Relaxed crystal structures

YMoC2 (Pnma), relaxed in PBEsol:
{"group": "Pnma", "cell": {"a": 5.65, "b": 3.364, "c": 10.668}, "sites": [["Y", "4c", 0.0859, 0.25, 0.1377], ["Mo", "4c", 0.4034, 0.25, 0.8911], ["C", "4c", 0.1591, 0.25, 0.7521], ["C", "4c", 0.223, 0.25, 0.4844]]}

MoTc2B (Cmcm), relaxed in r2SCAN:
{"group": "Cmcm", "cell": {"a": 3.009, "b": 9.136, "c": 7.181}, "sites": [["Mo", "4c", 0, 0.0693, 0.25], ["Tc", "8f", 0, 0.3609, 0.0529], ["B", "4c", 0, 0.7676, 0.25]]}
